Relaxed structures from a DFT study of HCl adsorbed on Ir(111) precovered with 5.8 CO per nm²

They can include metastable forms and reference structures, such as a clean host or a free molecule. Learned potentials proposed many of the starting structures, and made any amorphous part.

A slab (C6ClHIr96O6), relaxed in rev-vdW-DF2 with the first 64 atoms held:
110
Lattice="10.9144 0 0 -5.4572 9.4522 0 0 0 27.5" pbc="T T F"
Ir 1.364 0.788 6
Ir 4.093 0.788 6
Ir 6.822 0.788 6
Ir 9.55 0.788 6
Ir 0 3.151 6
Ir 2.729 3.151 6
Ir 5.457 3.151 6
Ir 8.186 3.151 6
Ir -1.364 5.514 6
Ir 1.364 5.514 6
Ir 4.093 5.514 6
Ir 6.822 5.514 6
Ir -2.729 7.877 6
Ir 0 7.877 6
Ir 2.729 7.877 6
Ir 5.457 7.877 6
Ir 0 0 8.228
Ir 2.729 0 8.228
Ir 5.457 0 8.228
Ir 8.186 0 8.228
Ir -1.364 2.363 8.228
Ir 1.364 2.363 8.228
Ir 4.093 2.363 8.228
Ir 6.822 2.363 8.228
Ir -2.729 4.726 8.228
Ir 0 4.726 8.228
Ir 2.729 4.726 8.228
Ir 5.457 4.726 8.228
Ir -4.093 7.089 8.228
Ir -1.364 7.089 8.228
Ir 1.364 7.089 8.228
Ir 4.093 7.089 8.228
Ir 0 1.575 10.456
Ir 2.729 1.575 10.456
Ir 5.457 1.575 10.456
Ir 8.186 1.575 10.456
Ir -1.364 3.938 10.456
Ir 1.364 3.938 10.456
Ir 4.093 3.938 10.456
Ir 6.822 3.938 10.456
Ir -2.729 6.301 10.456
Ir 0 6.301 10.456
Ir 2.729 6.301 10.456
Ir 5.457 6.301 10.456
Ir -4.093 8.665 10.456
Ir -1.364 8.665 10.456
Ir 1.364 8.665 10.456
Ir 4.093 8.665 10.456
Ir 1.364 0.788 12.684
Ir 4.093 0.788 12.684
Ir 6.822 0.788 12.684
Ir 9.55 0.788 12.684
Ir 0 3.151 12.684
Ir 2.729 3.151 12.684
Ir 5.457 3.151 12.684
Ir 8.186 3.151 12.684
Ir -1.364 5.514 12.684
Ir 1.364 5.514 12.684
Ir 4.093 5.514 12.684
Ir 6.822 5.514 12.684
Ir -2.729 7.877 12.684
Ir 0 7.877 12.684
Ir 2.729 7.877 12.684
Ir 5.457 7.877 12.684
Ir 8.2 0.004 14.926
Ir 10.901 0.008 14.927
Ir 6.83 2.348 14.89
Ir 9.554 2.338 14.926
Ir 1.359 2.354 14.897
Ir 4.098 2.369 14.898
Ir -2.716 4.722 14.891
Ir 0.005 4.728 14.9
Ir 2.739 4.723 14.899
Ir 5.446 4.715 14.896
Ir -4.087 7.096 14.889
Ir -1.346 7.099 14.932
Ir 1.358 7.087 14.903
Ir 4.09 7.099 14.891
Ir -2.725 9.449 14.896
Ir 0.002 9.44 14.903
Ir 2.747 1.58 17.04
Ir 5.461 1.572 17.044
Ir 1.384 3.929 17.044
Ir 6.836 3.951 17.049
Ir 2.743 6.293 17.049
Ir 5.486 6.285 17.043
Ir -1.372 3.95 17.052
Ir -2.744 6.284 17.072
Ir -4.075 8.635 17.06
Ir 1.369 8.655 17.058
Ir 0.044 1.588 17.284
Ir 8.156 1.595 17.305
Ir 4.108 3.937 17.308
Ir 0.027 6.271 17.305
Ir 4.108 8.615 17.289
Ir -1.368 8.681 17.306
C 0.251 1.707 19.116
C 7.963 1.709 19.136
C 0.122 6.116 19.134
C 4.112 8.384 19.121
C -1.43 8.851 19.138
C 4.115 3.932 19.152
Cl -3.352 5.902 20.242
O 0.383 1.784 20.262
O 7.84 1.784 20.283
O 4.122 3.93 20.308
O 0.165 6.014 20.289
O 4.116 8.236 20.268
O -1.468 8.951 20.291
H -2.333 6.095 21.022

A slab (C6ClHIr96O6), relaxed in rev-vdW-DF2 with the first 64 atoms held:
110
Lattice="10.9144 0 0 -5.4572 9.4522 0 0 0 27.5" pbc="T T F"
Ir 1.364 0.788 6
Ir 4.093 0.788 6
Ir 6.822 0.788 6
Ir 9.55 0.788 6
Ir 0 3.151 6
Ir 2.729 3.151 6
Ir 5.457 3.151 6
Ir 8.186 3.151 6
Ir -1.364 5.514 6
Ir 1.364 5.514 6
Ir 4.093 5.514 6
Ir 6.822 5.514 6
Ir -2.729 7.877 6
Ir 0 7.877 6
Ir 2.729 7.877 6
Ir 5.457 7.877 6
Ir 0 0 8.228
Ir 2.729 0 8.228
Ir 5.457 0 8.228
Ir 8.186 0 8.228
Ir -1.364 2.363 8.228
Ir 1.364 2.363 8.228
Ir 4.093 2.363 8.228
Ir 6.822 2.363 8.228
Ir -2.729 4.726 8.228
Ir 0 4.726 8.228
Ir 2.729 4.726 8.228
Ir 5.457 4.726 8.228
Ir -4.093 7.089 8.228
Ir -1.364 7.089 8.228
Ir 1.364 7.089 8.228
Ir 4.093 7.089 8.228
Ir 0 1.575 10.456
Ir 2.729 1.575 10.456
Ir 5.457 1.575 10.456
Ir 8.186 1.575 10.456
Ir -1.364 3.938 10.456
Ir 1.364 3.938 10.456
Ir 4.093 3.938 10.456
Ir 6.822 3.938 10.456
Ir -2.729 6.301 10.456
Ir 0 6.301 10.456
Ir 2.729 6.301 10.456
Ir 5.457 6.301 10.456
Ir -4.093 8.665 10.456
Ir -1.364 8.665 10.456
Ir 1.364 8.665 10.456
Ir 4.093 8.665 10.456
Ir 1.364 0.788 12.684
Ir 4.093 0.788 12.684
Ir 6.822 0.788 12.684
Ir 9.55 0.788 12.684
Ir 0 3.151 12.684
Ir 2.729 3.151 12.684
Ir 5.457 3.151 12.684
Ir 8.186 3.151 12.684
Ir -1.364 5.514 12.684
Ir 1.364 5.514 12.684
Ir 4.093 5.514 12.684
Ir 6.822 5.514 12.684
Ir -2.729 7.877 12.684
Ir 0 7.877 12.684
Ir 2.729 7.877 12.684
Ir 5.457 7.877 12.684
Ir 8.2 0.004 14.926
Ir 10.901 0.008 14.927
Ir 6.83 2.348 14.89
Ir 9.554 2.338 14.926
Ir 1.359 2.354 14.897
Ir 4.098 2.369 14.898
Ir -2.716 4.722 14.891
Ir 0.005 4.728 14.9
Ir 2.739 4.723 14.899
Ir 5.446 4.715 14.896
Ir -4.088 7.096 14.889
Ir -1.346 7.099 14.932
Ir 1.358 7.087 14.903
Ir 4.09 7.098 14.891
Ir -2.725 9.449 14.896
Ir 0.002 9.44 14.903
Ir 2.747 1.58 17.04
Ir 5.461 1.572 17.044
Ir 1.384 3.929 17.044
Ir 6.835 3.951 17.049
Ir 2.742 6.293 17.049
Ir 5.485 6.285 17.043
Ir -1.372 3.95 17.052
Ir -2.745 6.284 17.072
Ir -4.075 8.635 17.06
Ir 1.369 8.655 17.058
Ir 0.043 1.588 17.284
Ir 8.156 1.595 17.305
Ir 4.108 3.937 17.308
Ir 0.026 6.271 17.305
Ir 4.108 8.615 17.289
Ir -1.368 8.682 17.306
C 0.251 1.707 19.116
C 7.962 1.707 19.136
C 0.118 6.116 19.134
C 4.113 8.384 19.121
C -1.43 8.851 19.139
C 4.113 3.929 19.152
Cl -3.377 5.908 20.233
O 0.384 1.784 20.262
O 7.838 1.779 20.283
O 4.119 3.925 20.308
O 0.158 6.015 20.289
O 4.117 8.236 20.268
O -1.469 8.95 20.291
H -2.389 6.146 21.041

A slab (C6ClHIr96O6), relaxed in rev-vdW-DF2 with the first 64 atoms held:
110
Lattice="10.9144 0 0 -5.4572 9.4522 0 0 0 27.5" pbc="T T F"
Ir 1.364 0.788 6
Ir 4.093 0.788 6
Ir 6.822 0.788 6
Ir 9.55 0.788 6
Ir 0 3.151 6
Ir 2.729 3.151 6
Ir 5.457 3.151 6
Ir 8.186 3.151 6
Ir -1.364 5.514 6
Ir 1.364 5.514 6
Ir 4.093 5.514 6
Ir 6.822 5.514 6
Ir -2.729 7.877 6
Ir 0 7.877 6
Ir 2.729 7.877 6
Ir 5.457 7.877 6
Ir 0 0 8.228
Ir 2.729 0 8.228
Ir 5.457 0 8.228
Ir 8.186 0 8.228
Ir -1.364 2.363 8.228
Ir 1.364 2.363 8.228
Ir 4.093 2.363 8.228
Ir 6.822 2.363 8.228
Ir -2.729 4.726 8.228
Ir 0 4.726 8.228
Ir 2.729 4.726 8.228
Ir 5.457 4.726 8.228
Ir -4.093 7.089 8.228
Ir -1.364 7.089 8.228
Ir 1.364 7.089 8.228
Ir 4.093 7.089 8.228
Ir 0 1.575 10.456
Ir 2.729 1.575 10.456
Ir 5.457 1.575 10.456
Ir 8.186 1.575 10.456
Ir -1.364 3.938 10.456
Ir 1.364 3.938 10.456
Ir 4.093 3.938 10.456
Ir 6.822 3.938 10.456
Ir -2.729 6.301 10.456
Ir 0 6.301 10.456
Ir 2.729 6.301 10.456
Ir 5.457 6.301 10.456
Ir -4.093 8.665 10.456
Ir -1.364 8.665 10.456
Ir 1.364 8.665 10.456
Ir 4.093 8.665 10.456
Ir 1.364 0.788 12.684
Ir 4.093 0.788 12.684
Ir 6.822 0.788 12.684
Ir 9.55 0.788 12.684
Ir 0 3.151 12.684
Ir 2.729 3.151 12.684
Ir 5.457 3.151 12.684
Ir 8.186 3.151 12.684
Ir -1.364 5.514 12.684
Ir 1.364 5.514 12.684
Ir 4.093 5.514 12.684
Ir 6.822 5.514 12.684
Ir -2.729 7.877 12.684
Ir 0 7.877 12.684
Ir 2.729 7.877 12.684
Ir 5.457 7.877 12.684
Ir 5.469 0.004 14.904
Ir 8.185 0.006 14.904
Ir 6.822 2.34 14.927
Ir 1.37 2.372 14.897
Ir 4.098 2.361 14.896
Ir 9.552 2.358 14.899
Ir -2.718 4.718 14.889
Ir 0.024 4.735 14.927
Ir 2.716 4.734 14.928
Ir 5.454 4.719 14.889
Ir -4.09 7.105 14.899
Ir -1.348 7.089 14.891
Ir 1.368 7.075 14.927
Ir 4.084 7.087 14.891
Ir -5.449 9.445 14.899
Ir -2.731 9.445 14.899
Ir 0.017 1.564 17.043
Ir 2.735 1.558 17.04
Ir 5.488 6.283 17.05
Ir -1.359 8.662 17.044
Ir -1.38 3.938 17.054
Ir 4.129 3.936 17.061
Ir 6.83 3.954 17.06
Ir -2.731 6.281 17.052
Ir 1.376 8.665 17.059
Ir 4.108 8.656 17.05
Ir 5.443 1.57 17.304
Ir 8.225 1.569 17.3
Ir 1.376 3.894 17.282
Ir -0.031 6.316 17.304
Ir 2.78 6.313 17.287
Ir -4.084 8.654 17.306
C 5.26 1.534 19.142
C 8.411 1.554 19.139
C 1.381 3.657 19.117
C -0.221 6.432 19.138
C 2.977 6.429 19.122
C -4.076 8.683 19.153
H 6.548 5.382 19.311
O 5.14 1.502 20.29
O 8.535 1.54 20.287
O 1.384 3.506 20.263
O -0.339 6.508 20.284
O 3.102 6.503 20.268
O -4.071 8.703 20.307
Cl 6.802 4.803 20.466

A slab (C6ClHIr96O6), relaxed in rev-vdW-DF2 with the first 64 atoms held:
110
Lattice="10.9144 0 0 -5.4572 9.4522 0 0 0 27.5" pbc="T T F"
Ir 1.364 0.788 6
Ir 4.093 0.788 6
Ir 6.822 0.788 6
Ir 9.55 0.788 6
Ir 0 3.151 6
Ir 2.729 3.151 6
Ir 5.457 3.151 6
Ir 8.186 3.151 6
Ir -1.364 5.514 6
Ir 1.364 5.514 6
Ir 4.093 5.514 6
Ir 6.822 5.514 6
Ir -2.729 7.877 6
Ir 0 7.877 6
Ir 2.729 7.877 6
Ir 5.457 7.877 6
Ir 0 0 8.228
Ir 2.729 0 8.228
Ir 5.457 0 8.228
Ir 8.186 0 8.228
Ir -1.364 2.363 8.228
Ir 1.364 2.363 8.228
Ir 4.093 2.363 8.228
Ir 6.822 2.363 8.228
Ir -2.729 4.726 8.228
Ir 0 4.726 8.228
Ir 2.729 4.726 8.228
Ir 5.457 4.726 8.228
Ir -4.093 7.089 8.228
Ir -1.364 7.089 8.228
Ir 1.364 7.089 8.228
Ir 4.093 7.089 8.228
Ir 0 1.575 10.456
Ir 2.729 1.575 10.456
Ir 5.457 1.575 10.456
Ir 8.186 1.575 10.456
Ir -1.364 3.938 10.456
Ir 1.364 3.938 10.456
Ir 4.093 3.938 10.456
Ir 6.822 3.938 10.456
Ir -2.729 6.301 10.456
Ir 0 6.301 10.456
Ir 2.729 6.301 10.456
Ir 5.457 6.301 10.456
Ir -4.093 8.665 10.456
Ir -1.364 8.665 10.456
Ir 1.364 8.665 10.456
Ir 4.093 8.665 10.456
Ir 1.364 0.788 12.684
Ir 4.093 0.788 12.684
Ir 6.822 0.788 12.684
Ir 9.55 0.788 12.684
Ir 0 3.151 12.684
Ir 2.729 3.151 12.684
Ir 5.457 3.151 12.684
Ir 8.186 3.151 12.684
Ir -1.364 5.514 12.684
Ir 1.364 5.514 12.684
Ir 4.093 5.514 12.684
Ir 6.822 5.514 12.684
Ir -2.729 7.877 12.684
Ir 0 7.877 12.684
Ir 2.729 7.877 12.684
Ir 5.457 7.877 12.684
Ir 5.45 0.004 14.924
Ir -1.355 2.374 14.899
Ir 1.371 2.373 14.912
Ir 4.104 2.352 14.9
Ir 6.819 2.353 14.896
Ir -2.718 4.724 14.895
Ir 0 4.71 14.92
Ir 2.73 4.723 14.897
Ir 5.459 4.733 14.897
Ir -1.361 7.089 14.897
Ir 1.369 7.086 14.889
Ir 4.109 7.094 14.923
Ir 6.813 7.083 14.901
Ir -2.716 9.445 14.91
Ir 5.45 9.445 14.911
Ir 2.732 9.45 14.895
Ir 8.198 1.574 17.043
Ir 4.108 3.937 17.045
Ir 6.832 3.928 17.038
Ir -2.72 6.296 17.05
Ir 0.02 1.563 17.059
Ir 2.727 1.562 17.068
Ir 0.024 6.303 17.052
Ir 2.718 6.303 17.057
Ir 1.383 8.639 17.06
Ir -4.084 8.67 17.06
Ir 5.473 1.59 17.292
Ir -1.378 3.93 17.302
Ir 1.405 3.934 17.299
Ir 5.484 6.277 17.299
Ir -1.362 8.633 17.292
Ir 4.088 8.682 17.304
C 5.552 1.735 19.131
C -1.549 3.921 19.14
C 1.588 4.044 19.133
C 5.589 6.138 19.136
C -1.357 8.412 19.116
C 3.904 8.795 19.137
O 5.601 1.824 20.283
O -1.659 3.916 20.291
O 1.709 4.142 20.278
O 5.66 6.048 20.287
O -1.343 8.258 20.266
O 3.757 8.859 20.281
Cl 1.425 0.765 20.684
H 2.37 0.011 21.146

A slab (C6Ir96O6), relaxed in rev-vdW-DF2 with the first 64 atoms held:
108
Lattice="10.9144 0 0 -5.4572 9.4522 0 0 0 27.5" pbc="T T F"
Ir 1.364 0.788 6
Ir 4.093 0.788 6
Ir 6.822 0.788 6
Ir 9.55 0.788 6
Ir 0 3.151 6
Ir 2.729 3.151 6
Ir 5.457 3.151 6
Ir 8.186 3.151 6
Ir -1.364 5.514 6
Ir 1.364 5.514 6
Ir 4.093 5.514 6
Ir 6.822 5.514 6
Ir -2.729 7.877 6
Ir 0 7.877 6
Ir 2.729 7.877 6
Ir 5.457 7.877 6
Ir 0 0 8.228
Ir 2.729 0 8.228
Ir 5.457 0 8.228
Ir 8.186 0 8.228
Ir -1.364 2.363 8.228
Ir 1.364 2.363 8.228
Ir 4.093 2.363 8.228
Ir 6.822 2.363 8.228
Ir -2.729 4.726 8.228
Ir 0 4.726 8.228
Ir 2.729 4.726 8.228
Ir 5.457 4.726 8.228
Ir -4.093 7.089 8.228
Ir -1.364 7.089 8.228
Ir 1.364 7.089 8.228
Ir 4.093 7.089 8.228
Ir 0 1.575 10.456
Ir 2.729 1.575 10.456
Ir 5.457 1.575 10.456
Ir 8.186 1.575 10.456
Ir -1.364 3.938 10.456
Ir 1.364 3.938 10.456
Ir 4.093 3.938 10.456
Ir 6.822 3.938 10.456
Ir -2.729 6.301 10.456
Ir 0 6.301 10.456
Ir 2.729 6.301 10.456
Ir 5.457 6.301 10.456
Ir -4.093 8.665 10.456
Ir -1.364 8.665 10.456
Ir 1.364 8.665 10.456
Ir 4.093 8.665 10.456
Ir 1.364 0.788 12.684
Ir 4.093 0.788 12.684
Ir 6.822 0.788 12.684
Ir 9.55 0.788 12.684
Ir 0 3.151 12.684
Ir 2.729 3.151 12.684
Ir 5.457 3.151 12.684
Ir 8.186 3.151 12.684
Ir -1.364 5.514 12.684
Ir 1.364 5.514 12.684
Ir 4.093 5.514 12.684
Ir 6.822 5.514 12.684
Ir -2.729 7.877 12.684
Ir 0 7.877 12.684
Ir 2.729 7.877 12.684
Ir 5.457 7.877 12.684
Ir 8.199 0.004 14.925
Ir 10.901 0.008 14.929
Ir 6.83 2.349 14.893
Ir 9.554 2.339 14.928
Ir 1.359 2.354 14.897
Ir 4.098 2.369 14.899
Ir -2.716 4.721 14.889
Ir 0.005 4.727 14.899
Ir 2.739 4.723 14.9
Ir 5.445 4.715 14.898
Ir -4.088 7.096 14.887
Ir -1.344 7.1 14.926
Ir 1.358 7.087 14.904
Ir 4.092 7.098 14.894
Ir -2.725 9.45 14.896
Ir 0.001 9.439 14.905
Ir 2.747 1.58 17.04
Ir 5.46 1.572 17.045
Ir 1.383 3.93 17.044
Ir 5.491 6.286 17.047
Ir -1.375 3.955 17.055
Ir 6.84 3.955 17.053
Ir -2.744 6.284 17.059
Ir 2.741 6.293 17.05
Ir -4.073 8.631 17.061
Ir 1.369 8.655 17.059
Ir 0.044 1.589 17.281
Ir 8.156 1.595 17.303
Ir 4.108 3.938 17.303
Ir 0.024 6.271 17.301
Ir 4.108 8.615 17.288
Ir -1.368 8.679 17.305
C 0.252 1.703 19.115
C 7.959 1.698 19.136
C 4.112 3.93 19.149
C 0.124 6.113 19.137
C 4.103 8.386 19.121
C -1.446 8.842 19.141
O 0.385 1.776 20.261
O 7.832 1.765 20.283
O 4.116 3.925 20.304
O 0.189 6.007 20.287
O 4.101 8.24 20.268
O -1.498 8.945 20.291
